Relaxed crystal structures

TlIBr2 (R-3m), relaxed in r2SCAN+rVV10:
{"group": "R-3m", "cell": {"a": 4.858, "c": 26.475}, "sites": [["Tl", "3a", 0, 0, 0], ["I", "3b", 0, 0, 0.5], ["Br", "6c", 0, 0, 0.3974]]}

TlAuBr4 (P21/c), relaxed in r2SCAN+rVV10:
{"group": "P2_1/c", "cell": {"a": 7.332, "b": 5.971, "c": 10.173, "beta": 123.04}, "sites": [["Au", "2a", 0, 0, 0], ["Tl", "2d", 0.5, 0.5, 0], ["Br", "4e", 0.3936, 0.009, 0.124], ["Br", "4e", -0.0401, 0.3111, -0.1726]]}

Co2IBr5 (Fdd2), relaxed in r2SCAN+rVV10:
{"group": "Fdd2", "cell": {"a": 10.118, "b": 21.64, "c": 7.291}, "sites": [["Co", "16b", 0.0008, 0.0846, 0], ["I", "8a", 0, 0, 0.2426], ["Br", "8a", 0, 0, -0.2152], ["Br", "16b", 0.2373, 0.0907, 0.0041], ["Br", "16b", -0.2359, 0.0895, -0.0098]]}

Co2IBr5 (P41212), relaxed in r2SCAN+rVV10:
{"group": "P4_12_12", "cell": {"a": 10.113, "c": 9.965}, "sites": [["Co", "8b", 0.3843, 0.1297, -0.0008], ["I", "4a", 0.3839, 0.3839, 0], ["Br", "4a", 0.1487, 0.1487, 0], ["Br", "8b", 0.3716, -0.1085, 0.0092], ["Br", "8b", 0.3836, 0.1207, 0.2394]]}

Co4I3Br9 (R32), relaxed in r2SCAN+rVV10:
{"group": "R32", "cell": {"a": 14.06, "c": 9.087}, "sites": [["Co", "3a", 0, 0, 0], ["Co", "9d", 0.251, 0, 0], ["I", "9e", 0.2457, 0, 0.5], ["Br", "9e", 0.4865, 0, 0.5], ["Br", "18f", 0.0795, 0.1645, 0.1445]]}

Co4I3Br9 (R32), relaxed in r2SCAN:
{"group": "R32", "cell": {"a": 14.23, "c": 9.168}, "sites": [["Co", "3a", 0, 0, 0], ["Co", "9d", 0.2507, 0, 0], ["I", "9e", 0.2482, 0, 0.5], ["Br", "9e", 0.4847, 0, 0.5], ["Br", "18f", 0.0781, 0.1637, 0.1425]]}

Tl2TeBr6 (P4/mnc), relaxed in r2SCAN+rVV10:
{"group": "P4/mnc", "cell": {"a": 7.291, "c": 10.986}, "sites": [["Te", "2a", 0, 0, 0], ["Tl", "4d", 0, 0.5, 0.25], ["Br", "4e", 0, 0, 0.2475], ["Br", "8h", 0.3089, 0.2055, 0]]}

NiBr2 (Pnnm), no spin, relaxed in r2SCAN+rVV10:
{"group": "Pnnm", "cell": {"a": 3.99, "b": 11.308, "c": 3.352}, "sites": [["Ni", "2b", 0, 0, 0.5], ["Br", "4g", 0.1599, 0.1286, 0]]}

Co4I3Br9 (R-3), relaxed in r2SCAN+rVV10:
{"group": "R-3", "cell": {"a": 12.487, "c": 18.493}, "sites": [["Co", "6c", 0, 0, 0.3341], ["Co", "18f", 0.3397, 0.1696, 0.0002], ["I", "18f", 0.1794, -0.0008, 0.0817], ["Br", "18f", 0.6732, -0.0004, 0.0693], ["Br", "18f", 0.183, 0.5031, 0.0748], ["Br", "18f", 0.6766, 0.4955, 0.0736]]}

Co4I3Br9 (C2), no spin, relaxed in r2SCAN+rVV10:
{"group": "C2", "cell": {"a": 10.275, "b": 7.404, "c": 11.882, "beta": 114.88}, "sites": [["Co", "4c", 0.0845, 0, 0.171], ["Co", "4c", 0.4208, 0.2531, 0.3368], ["I", "2a", 0, 0.2382, 0], ["I", "4c", 0.3352, -0.0003, 0.1774], ["Br", "2a", 0, -0.2119, 0], ["Br", "2b", 0.5, 0.4748, 0.5], ["Br", "2b", 0.5, 0.0347, 0.5], ["Br", "4c", -0.1434, -0.0083, 0.1859], ["Br", "4c", 0.6476, 0.2605, 0.3233], ["Br", "4c", 0.1802, 0.2358, 0.3251]]}

Co4I3Br9 (P1), relaxed in r2SCAN+rVV10:
{"group": "P1", "cell": {"a": 6.304, "b": 7.636, "c": 10.05, "alpha": 79.07, "beta": 84.62, "gamma": 90}, "sites": [["Co", "1a", 0, 0, 0], ["Co", "1a", 0.0002, 0.4998, -0.0003], ["Co", "1a", 0.5019, 0.2511, -0.0032], ["Co", "1a", 0.5027, 0.7506, -0.0031], ["Br", "1a", 0.3164, -0.0355, 0.1417], ["Br", "1a", 0.3165, 0.4648, 0.1415], ["Br", "1a", 0.8129, 0.214, 0.1453], ["Br", "1a", 0.8132, 0.7133, 0.1453], ["Br", "1a", 0.689, 0.0373, 0.8515], ["Br", "1a", 0.6892, 0.5368, 0.8511], ["Br", "1a", 0.186, 0.2859, 0.8551], ["Br", "1a", 0.1865, 0.7861, 0.8552], ["I", "1a", 0.2553, 0.1301, 0.4984], ["I", "1a", 0.9247, 0.8753, 0.4983], ["I", "1a", 0.2553, 0.6205, 0.4985], ["Br", "1a", 0.5805, 0.3752, 0.4987]]}

I3Br (Pmm2), no spin, relaxed in r2SCAN+rVV10:
{"group": "Pmm2", "cell": {"a": 4.301, "b": 9.39, "c": 4.591}, "sites": [["I", "1a", 0, 0, 0], ["I", "2g", 0, 0.254, 0.3536], ["Br", "1b", 0, 0.5, 0.6897]]}
